Relaxed point defects in Ni2Si3 (P63/mmc)

Each is one defect in a periodic cell, named by the atoms that it adds and removes. Nearby atoms may have rearranged, and its site needn't be the most stable one. Unless it was free, the lattice is the bulk crystal's, which may come from another functional.

One Ni vacancy (Ni27Si42), relaxed in r2SCAN:
69
Lattice="-7.3128 -6.3331 0 9.1411 -3.1666 0 0 0 11.0774" pbc="T T T"
Si 0.045 -8.415 0.705
Si -5.532 -5.253 0.705
Si -1.853 -5.266 0.703
Si 1.831 -5.331 0.705
Si 5.507 -5.262 0.703
Si 0.002 -2.138 0.703
Si 3.656 -2.111 0.744
Ni -1.78 -7.38 1.586
Ni 0.018 -4.276 1.57
Ni 3.64 -4.269 1.586
Ni -3.712 -4.21 1.57
Ni 7.351 -4.18 1.57
Ni 1.796 -1.018 1.586
Si -1.828 -3.167 2.671
Si -7.311 -6.333 2.835
Si -3.635 -6.331 2.765
Si -0.001 -6.335 2.835
Si 3.655 -6.332 2.835
Si 5.476 -3.186 2.765
Si 1.816 -3.149 2.765
Ni 1.828 -7.389 3.845
Ni 7.307 -4.262 3.941
Ni -3.619 -4.207 3.941
Ni -0.032 -4.197 3.941
Ni -1.849 -7.413 3.959
Ni 3.646 -4.192 3.959
Ni 1.86 -1.061 3.959
Si 0.01 -8.456 4.776
Si -5.48 -5.263 4.776
Si -1.824 -5.301 4.813
Si 1.813 -5.281 4.776
Si 5.462 -5.269 4.813
Si 0.018 -2.096 4.813
Si 3.656 -2.111 4.859
Si 1.828 -7.389 6.191
Si -3.653 -4.206 6.233
Si -0.016 -4.227 6.233
Si 7.325 -4.233 6.233
Si -1.817 -7.399 6.255
Si 3.642 -4.226 6.255
Si 1.832 -1.041 6.255
Ni 0.019 -8.46 7.091
Ni -5.481 -5.254 7.091
Ni -1.847 -5.28 7.116
Ni 1.806 -5.286 7.091
Ni 5.492 -5.26 7.116
Ni 0.012 -2.126 7.116
Ni 3.656 -2.111 7.144
Si -3.672 -6.327 8.325
Si -0.004 -6.337 8.253
Si 3.655 -6.328 8.253
Si -1.828 -3.167 8.298
Si 1.831 -3.183 8.325
Si 5.498 -3.156 8.325
Si 0.005 -0.001 8.253
Ni 0.02 -8.419 9.469
Ni -5.516 -5.273 9.469
Ni -1.816 -5.285 9.485
Ni 1.84 -5.307 9.469
Ni 5.472 -5.284 9.485
Ni 0 -2.097 9.485
Ni 3.656 -2.111 9.503
Si -3.667 -4.238 10.345
Si 0.019 -4.224 10.345
Si 7.305 -4.205 10.345
Si -1.826 -7.403 10.366
Si 3.643 -4.217 10.366
Si 1.839 -1.047 10.366
Si 1.828 -7.389 10.544
